Relaxed surfaces of Ti3Cu3O (Fd-3m)

Miller indices refer to the conventional cell with roughly a = 11.2 Å. A slab's termination, or an adsorbate's site, needn't be the most stable one. Unless it was free, the lattice is the bulk crystal's, which may come from another functional.

A (110) slab (36 Cu, 12 O and 36 Ti atoms, net moment 19.9 μB), relaxed in r2SCAN with the first 42 atoms held:
84
Lattice="7.896 0 0 0 11.1666 0 0 0 25.222" pbc="T T F"
Cu 0.704 2.305 6.143
Cu 3.244 2.305 6.143
Cu 4.652 8.862 6.143
Cu 7.192 8.862 6.143
Cu 0 0 6.21
Cu 3.948 0 6.21
Ti 5.922 1.976 6.228
Ti 1.974 5 6.171
O 0 5.583 6.204
O 3.948 5.583 6.204
Ti 5.922 6.167 6.171
Ti 1.974 9.191 6.228
Cu 1.974 0.501 7.424
Cu 5.922 10.666 7.424
Ti 4.431 4.167 7.541
Ti 7.413 4.167 7.541
Ti 0.483 7 7.541
Ti 3.465 7 7.541
Cu 1.974 2.841 8.082
O 5.922 2.813 8.107
Cu 5.922 8.326 8.082
O 1.974 8.353 8.107
Ti 4.463 1.401 8.577
Ti 7.381 1.401 8.577
Ti 0.515 9.766 8.577
Ti 3.433 9.766 8.577
Cu 1.974 5.154 8.738
Cu 5.922 6.012 8.738
O 0 0 10.048
O 3.948 0 10.048
Ti 1.974 0.682 10.048
Cu 0.652 3.253 10.048
Cu 3.296 3.253 10.048
Ti 5.922 3.473 10.048
Cu 0 5.583 10.048
Cu 3.948 5.583 10.048
Ti 1.974 7.693 10.048
Cu 4.6 7.914 10.048
Cu 7.244 7.914 10.048
Ti 5.922 10.485 10.048
Cu 1.974 5.122 11.37
Cu 5.922 6.044 11.37
Ti 4.447 1.415 11.505
Ti 7.397 1.415 11.505
Ti 0.499 9.752 11.505
Ti 3.449 9.752 11.505
Cu 1.974 2.797 12.005
O 5.922 2.79 12.037
O 1.974 8.377 12.037
Cu 5.922 8.369 12.005
Ti 4.462 4.206 12.536
Ti 7.382 4.206 12.536
Ti 0.514 6.96 12.536
Ti 3.434 6.96 12.536
Cu 1.974 0.463 12.651
Cu 5.922 10.703 12.651
Cu 0 0 13.931
Cu 3.948 0 13.931
Ti 5.922 2.029 14.007
Cu 0.667 2.342 13.977
Cu 3.281 2.342 13.977
Ti 1.974 4.856 14.038
O 0 5.583 14.015
O 3.948 5.583 14.015
Ti 5.922 6.311 14.038
Cu 4.615 8.825 13.977
Cu 7.229 8.825 13.977
Ti 1.974 9.137 14.007
Cu 1.974 0.461 15.343
Cu 5.922 10.706 15.343
Ti 4.51 4.182 15.446
Ti 7.334 4.182 15.446
Ti 0.562 6.985 15.446
Ti 3.386 6.985 15.446
Cu 1.974 2.779 16.004
Cu 5.922 8.388 16.004
O 5.922 2.756 16.068
O 1.974 8.41 16.068
Ti 4.315 1.394 16.212
Ti 7.529 1.394 16.212
Ti 0.367 9.773 16.212
Ti 3.581 9.773 16.212
Cu 1.974 5.03 16.541
Cu 5.922 6.137 16.541

A (110) slab (36 Cu, 12 O and 36 Ti atoms, net moment 19.8 μB), relaxed in r2SCAN with the first 44 atoms held:
84
Lattice="7.896 0 0 0 11.1666 0 0 0 25.222" pbc="T T F"
Cu 1.974 5.031 6.188
Cu 5.922 6.136 6.188
Ti 4.318 1.397 6.5
Ti 7.526 1.397 6.5
Ti 0.37 9.77 6.5
Ti 3.578 9.77 6.5
Cu 1.974 2.78 6.713
O 5.922 2.762 6.653
O 1.974 8.405 6.653
Cu 5.922 8.387 6.713
Ti 4.509 4.184 7.281
Ti 7.335 4.184 7.281
Ti 0.561 6.982 7.281
Ti 3.387 6.982 7.281
Cu 1.974 0.461 7.364
Cu 5.922 10.706 7.364
Ti 5.922 2.032 8.714
Cu 0.666 2.34 8.735
Cu 3.282 2.34 8.735
Ti 1.974 4.865 8.692
O 0 5.583 8.72
O 3.948 5.583 8.72
Ti 5.922 6.302 8.692
Cu 4.614 8.827 8.735
Cu 7.23 8.827 8.735
Ti 1.974 9.135 8.714
Cu 0 0 8.774
Cu 3.948 0 8.774
Cu 1.974 0.461 10.048
Cu 5.922 10.706 10.048
Ti 4.453 4.187 10.195
Ti 7.391 4.187 10.195
Ti 0.505 6.979 10.195
Ti 3.443 6.979 10.195
Cu 1.974 2.792 10.7
O 5.922 2.792 10.7
O 1.974 8.375 10.7
Cu 5.922 8.375 10.7
Ti 4.453 1.396 11.205
Ti 7.391 1.396 11.205
Ti 0.505 9.771 11.205
Ti 3.443 9.771 11.205
Cu 1.974 5.122 11.352
Cu 5.922 6.044 11.352
O 0 0 12.665
O 3.948 0 12.665
Ti 1.974 0.71 12.68
Cu 0.645 3.252 12.669
Cu 3.303 3.252 12.669
Ti 5.922 3.505 12.676
Cu 0 5.583 12.665
Cu 3.948 5.583 12.665
Ti 1.974 7.662 12.676
Cu 4.593 7.914 12.669
Cu 7.251 7.914 12.669
Ti 5.922 10.457 12.68
Cu 1.974 5.153 13.982
Cu 5.922 6.014 13.982
Ti 4.47 1.399 14.136
Ti 7.374 1.399 14.136
Ti 0.522 9.768 14.136
Ti 3.426 9.768 14.136
Cu 1.974 2.84 14.635
O 5.922 2.817 14.609
Cu 5.922 8.326 14.635
O 1.974 8.35 14.609
Ti 4.428 4.166 15.178
Ti 7.416 4.166 15.178
Ti 0.48 7 15.178
Ti 3.468 7 15.178
Cu 1.974 0.502 15.296
Cu 5.922 10.664 15.296
Cu 0 0 16.508
Cu 3.948 0 16.508
Ti 5.922 1.975 16.489
Ti 1.974 4.999 16.549
O 0 5.583 16.515
O 3.948 5.583 16.515
Ti 5.922 6.167 16.549
Ti 1.974 9.191 16.489
Cu 0.704 2.305 16.574
Cu 3.244 2.305 16.574
Cu 4.652 8.862 16.574
Cu 7.192 8.862 16.574

A (110) slab with O added as an adsorbate (36 Cu, 13 O and 36 Ti atoms, net moment 18.8 μB), relaxed in r2SCAN with the first 44 atoms held:
85
Lattice="7.896 0 0 0 11.1666 0 0 0 25.222" pbc="T T F"
Cu 1.974 5.031 6.188
Cu 5.922 6.136 6.188
Ti 4.318 1.397 6.5
Ti 7.526 1.397 6.5
Ti 0.37 9.77 6.5
Ti 3.578 9.77 6.5
Cu 1.974 2.78 6.713
O 5.922 2.762 6.653
O 1.974 8.405 6.653
Cu 5.922 8.387 6.713
Ti 4.509 4.184 7.281
Ti 7.335 4.184 7.281
Ti 0.561 6.982 7.281
Ti 3.387 6.982 7.281
Cu 1.974 0.461 7.364
Cu 5.922 10.706 7.364
Ti 5.922 2.032 8.714
Cu 0.666 2.34 8.735
Cu 3.282 2.34 8.735
Ti 1.974 4.865 8.692
O 0 5.583 8.72
O 3.948 5.583 8.72
Ti 5.922 6.302 8.692
Cu 4.614 8.827 8.735
Cu 7.23 8.827 8.735
Ti 1.974 9.135 8.714
Cu 0 0 8.774
Cu 3.948 0 8.774
Cu 1.974 0.461 10.048
Cu 5.922 10.706 10.048
Ti 4.453 4.187 10.195
Ti 7.391 4.187 10.195
Ti 0.505 6.979 10.195
Ti 3.443 6.979 10.195
Cu 1.974 2.792 10.7
O 5.922 2.792 10.7
O 1.974 8.375 10.7
Cu 5.922 8.375 10.7
Ti 4.453 1.396 11.205
Ti 7.391 1.396 11.205
Ti 0.505 9.771 11.205
Ti 3.443 9.771 11.205
Cu 1.974 5.122 11.352
Cu 5.922 6.044 11.352
Ti 1.974 0.698 12.681
Cu 0.654 3.252 12.674
Cu 3.294 3.252 12.674
Ti 5.922 3.513 12.675
Cu 0.003 5.58 12.671
Cu 3.945 5.58 12.671
Ti 1.974 7.644 12.662
Cu 4.59 7.912 12.662
Cu 7.254 7.912 12.662
Ti 5.922 10.456 12.674
O 0 11.165 12.666
O 3.948 11.165 12.666
Cu 1.974 5.15 13.994
Cu 5.922 6.016 13.975
Ti 4.468 1.407 14.128
Ti 7.376 1.407 14.128
Ti 0.512 9.768 14.143
Ti 3.436 9.768 14.143
O 5.922 2.827 14.61
Cu 5.922 8.332 14.618
O 1.974 8.392 14.558
Cu 1.974 2.846 14.66
Ti 4.429 4.171 15.201
Ti 7.415 4.171 15.201
Ti 0.475 7.001 15.175
Ti 3.473 7.001 15.175
Cu 1.974 0.489 15.293
Cu 5.922 10.691 15.275
Ti 5.922 1.935 16.474
O 4.067 5.57 16.541
O 7.777 5.57 16.541
Ti 5.922 6.219 16.514
Cu 0.022 11.147 16.505
Cu 3.926 11.147 16.505
Cu 0.702 2.295 16.582
Cu 3.246 2.295 16.582
Ti 1.974 5.125 16.557
Cu 4.678 8.894 16.559
Cu 7.166 8.894 16.559
Ti 1.974 9.052 16.573
O 1.974 7.127 16.665
